Relaxed surfaces of ErNi4B (P6/mmm)

Miller indices refer to the conventional cell with roughly a = 4.9 Å, c = 6.9 Å. A slab's termination, or an adsorbate's site, needn't be the most stable one. Unless it was free, the lattice is the bulk crystal's, which may come from another functional.

A (0001) slab (4 B, 4 Er and 16 Ni atoms), relaxed in r2SCAN with the first 9 atoms held:
24
Lattice="4.9053 0 0 -2.4527 4.2481 0 0 0 27.0243" pbc="T T F"
Er 0 0 12.512
Ni 2.453 1.416 12.512
Ni 0 2.832 12.512
Ni 2.453 0 14.512
Ni -1.226 2.124 14.512
Ni 1.226 2.124 14.512
Er 0 0 15.948
B 2.453 1.416 15.948
B 0 2.832 15.948
Ni 2.453 0 7.687
Ni -1.226 2.124 7.687
Ni 1.226 2.124 7.687
Er 0 0 8.986
B 2.453 1.416 9.071
B 0 2.832 9.071
Ni 2.453 0 10.529
Ni -1.226 2.124 10.529
Ni 1.226 2.124 10.529
Ni 2.453 0 17.391
Ni -1.226 2.124 17.391
Ni 1.226 2.124 17.391
Er 0 0 19.343
Ni 2.453 1.416 19.364
Ni 0 2.832 19.364

A (10-10) slab (6 B, 6 Er and 24 Ni atoms), relaxed in r2SCAN with the first 12 atoms held:
36
Lattice="4.9053 0 0 0 6.8723 0 0 0 26.6083" pbc="T T F"
Er 2.453 0 11.888
Ni 0 2 11.888
Er 2.453 3.436 11.888
Ni 0 4.872 11.888
Ni 0 0 13.304
B 0 3.436 13.304
Ni 1.226 2 14.012
Ni 3.679 2 14.012
Ni 1.226 4.872 14.012
Ni 3.679 4.872 14.012
Ni 2.453 0 14.72
B 2.453 3.436 14.72
Ni 2.453 1.958 7.649
Er 0 3.436 7.626
Ni 2.453 4.915 7.649
Er 0 0 7.923
B 2.453 3.436 8.892
Ni 2.453 0 9.046
Ni 1.222 2.016 9.742
Ni 3.683 2.016 9.742
Ni 1.222 4.856 9.742
Ni 3.683 4.856 9.742
Ni 0 0 10.519
B 0 3.436 10.453
Er 0 0 16.086
Ni 2.453 1.973 16.144
Er 0 3.436 16.126
Ni 2.453 4.9 16.144
B 2.453 3.436 17.56
Ni 2.453 0 17.818
Ni 1.209 2.074 18.249
Ni 3.697 2.074 18.249
Ni 1.209 4.798 18.249
Ni 3.697 4.798 18.249
Ni 0 0 18.583
B 0 3.436 18.841

A (10-11) slab (12 B, 12 Er and 48 Ni atoms), relaxed in r2SCAN:
72
Lattice="8.4434 0 0 -2.8498 9.3876 0 0 0 26.1205" pbc="T T F"
Er 2.687 0.812 7.731
Ni 5.541 4.218 8.425
Ni 4.074 8.949 8.428
Ni 3.331 3.387 8.483
Ni 1.79 8.419 8.48
Ni 0.201 1.344 8.737
B -0.072 7.71 8.748
Ni -1.95 8.381 8.734
B 1.389 2.942 8.752
Ni -0.438 3.702 8.77
Ni -1.174 6.062 8.769
Er 4.106 6.36 9.438
Er 5.59 1.704 9.549
B 1.368 0.416 10.047
B -0.032 5.118 10.045
Ni 1.808 4.389 10.086
Ni 1.085 6.743 10.083
Ni 2.546 2.039 10.22
Ni 0.392 9.103 10.217
Ni 6.513 4.542 10.522
Ni 5.087 9.231 10.53
Ni 4.169 3.866 10.644
Ni 2.767 8.489 10.631
Er -0.034 2.567 11.245
Er -1.48 7.226 11.236
Ni 2.745 5.959 11.793
Ni 4.144 1.256 11.901
Ni 1.814 0.545 12.002
Ni 0.429 5.262 11.993
Ni 6.5 0.694 12.316
Ni 5.796 3.045 12.317
Ni 5.074 5.383 12.317
Ni 4.352 7.725 12.315
B 6.975 4.681 12.46
B 5.525 9.365 12.474
Er 2.745 3.423 13.067
Er 1.318 8.063 13.053
B 6.981 2.121 13.647
B 5.531 6.805 13.66
Ni 0.413 1.404 13.804
Ni -0.289 3.761 13.806
Ni -1.011 6.103 13.803
Ni -1.733 8.441 13.803
Ni 5.099 1.553 14.119
Ni 3.633 6.224 14.127
Ni 2.768 0.842 14.219
Ni 1.318 5.527 14.327
Er 5.543 4.26 14.885
Er 4.097 8.919 14.875
Ni 1.296 2.997 15.489
Ni -0.107 7.62 15.476
Ni 7.419 2.255 15.591
Ni 5.993 6.944 15.599
Ni 4.367 0.059 15.901
Ni 3.67 2.383 15.903
Ni 2.978 4.743 16.038
Ni 2.255 7.097 16.034
B 5.544 1.683 16.073
B 4.094 6.368 16.075
Er 1.322 0.394 16.572
Er -0.043 5.126 16.682
Ni 6.712 0.754 17.383
Ni 6.013 3.105 17.387
B 4.134 3.776 17.372
Ni 5.237 5.424 17.351
Ni 4.501 7.784 17.35
B 2.673 8.544 17.369
Ni 2.273 3.067 17.641
Ni 0.731 8.099 17.637
Ni -0.011 2.537 17.693
Ni -1.478 7.268 17.696
Er 4.225 1.286 18.389

A (11-22) slab (12 B, 12 Er and 48 Ni atoms), relaxed in r2SCAN:
72
Lattice="8.4434 0 0 0 8.4963 0 0 0 26.9298" pbc="T T F"
Ni 0.333 0 7.803
B 1.404 1.497 8.414
Ni 3.27 2.212 8.443
Er 1.295 4.248 8.404
Ni 3.27 6.285 8.443
B 1.404 6.999 8.414
Er 5.544 0 8.591
Ni 5.49 2.95 8.612
Ni 5.49 5.546 8.612
Ni 7.94 2.106 8.661
Ni 7.94 6.391 8.661
Ni 2.537 0 9.174
Ni 7.249 4.248 9.644
Ni 1.841 2.134 10.304
Ni 1.841 6.362 10.304
Er 8.417 0 10.438
B 8.416 2.832 10.442
B 8.416 5.664 10.442
Ni 4.196 1.403 10.451
Ni 4.196 7.093 10.451
Ni 6.521 2.127 10.634
Er 4.1 4.248 10.564
Ni 6.521 6.369 10.634
Ni 1.133 4.248 11.28
Ni 5.794 0 11.633
Ni 0.396 2.127 12.28
Ni 0.396 6.37 12.28
Er 2.753 0 12.439
B 6.96 1.417 12.458
Ni 2.716 2.82 12.516
Er 6.972 4.248 12.466
Ni 2.716 5.676 12.516
B 6.96 7.079 12.458
Ni 5.077 2.118 12.642
Ni 5.077 6.379 12.642
Ni 8.127 0 13.288
Ni 4.379 4.248 13.642
Ni 7.429 2.131 14.287
Ni 7.429 6.366 14.287
Ni 1.346 1.428 14.413
Ni 1.346 7.068 14.413
Er 5.534 0 14.464
B 5.546 2.831 14.471
Er 1.309 4.248 14.491
B 5.546 5.665 14.471
Ni 3.667 2.121 14.65
Ni 3.667 6.375 14.65
Ni 6.712 4.248 15.297
Ni 2.93 0 15.65
Ni 5.985 2.121 16.295
Ni 5.985 6.376 16.295
Er 8.406 0 16.366
B 4.09 1.416 16.488
Ni 8.31 2.845 16.479
Er 4.089 4.248 16.492
Ni 8.31 5.651 16.479
B 4.09 7.08 16.488
Ni 2.222 2.114 16.626
Ni 2.222 6.382 16.626
Ni 5.257 0 17.286
Ni 1.525 4.248 17.756
Ni 7.016 1.298 18.318
Ni 4.566 2.142 18.269
Er 6.962 4.248 18.339
Ni 4.566 6.354 18.269
Ni 7.016 7.198 18.318
Er 2.767 0 18.525
Ni 0.792 2.037 18.487
B 2.658 2.751 18.516
B 2.658 5.745 18.516
Ni 0.792 6.46 18.487
Ni 3.729 4.248 19.127

A (20-21) slab (12 B, 12 Er and 48 Ni atoms), relaxed in r2SCAN with the first 26 atoms held:
72
Lattice="4.9053 0 0 2.4527 14.3861 0 0 0 27.1178" pbc="T T F"
B 4.905 2.447 11.36
Er 4.905 13.132 11.699
B 2.453 9.431 12.037
Ni 4.905 0.657 12.289
Ni 3.679 7.85 12.289
Ni 6.132 7.85 12.289
Ni 4.905 5.73 12.375
Er 2.453 2.028 12.713
Ni 4.905 3.4 13.137
Ni 3.679 10.593 13.137
Ni 6.132 10.593 13.137
Ni 2.453 12.714 13.052
B 4.905 9.012 13.39
Er 2.453 5.311 13.728
B 4.905 1.61 14.066
Ni 1.226 0.029 14.319
Ni 3.679 0.029 14.319
Ni 4.905 7.223 14.319
Ni 4.905 12.295 14.404
Er 2.453 8.594 14.743
Ni 4.905 4.893 15.081
Ni 1.226 2.773 15.167
Ni 3.679 2.773 15.167
Ni 4.905 9.966 15.167
B 2.453 1.192 15.419
Er 2.453 11.877 15.757
Er 2.452 14.202 7.972
B 4.905 10.607 8.096
Ni 2.453 1.787 8.248
Ni 3.672 9.149 8.301
Ni 6.139 9.149 8.301
Ni 2.452 6.96 8.501
Er 4.905 3.304 8.63
Ni 3.697 11.814 9
Ni 6.114 11.814 9
Ni 2.453 4.709 9.096
Ni 4.905 13.91 9.051
B 2.453 10.29 9.292
Er 4.905 6.64 9.742
B 2.453 2.885 9.844
Ni 1.214 1.294 10.242
Ni 3.691 1.294 10.242
Ni 2.453 8.502 10.283
Ni 2.453 13.518 10.411
Er 4.905 9.864 10.695
Ni 2.452 6.156 10.993
Ni 1.225 4.007 11.069
Ni 3.68 4.007 11.069
Ni 2.453 11.209 11.079
B 4.906 8.167 16.107
Ni 1.221 6.602 16.383
Ni 3.684 6.602 16.383
Ni 4.905 13.761 16.362
Ni 2.453 4.475 16.485
Er 4.905 0.76 16.758
Ni 2.453 2.143 17.169
Ni 3.671 9.346 17.157
Ni 6.139 9.347 17.157
Ni 4.905 11.426 17.316
B 2.452 7.736 17.566
Er 4.906 4.022 17.717
B 2.453 0.355 18.141
Ni 2.453 11.116 18.268
Ni 2.453 5.949 18.382
Ni 3.655 13.234 18.418
Ni 6.155 13.233 18.418
Er 4.905 7.447 18.789
Ni 2.453 3.681 18.947
Ni 1.234 1.502 19.145
Ni 3.672 1.502 19.145
Ni 2.453 8.802 19.129
B 4.905 0.042 19.341
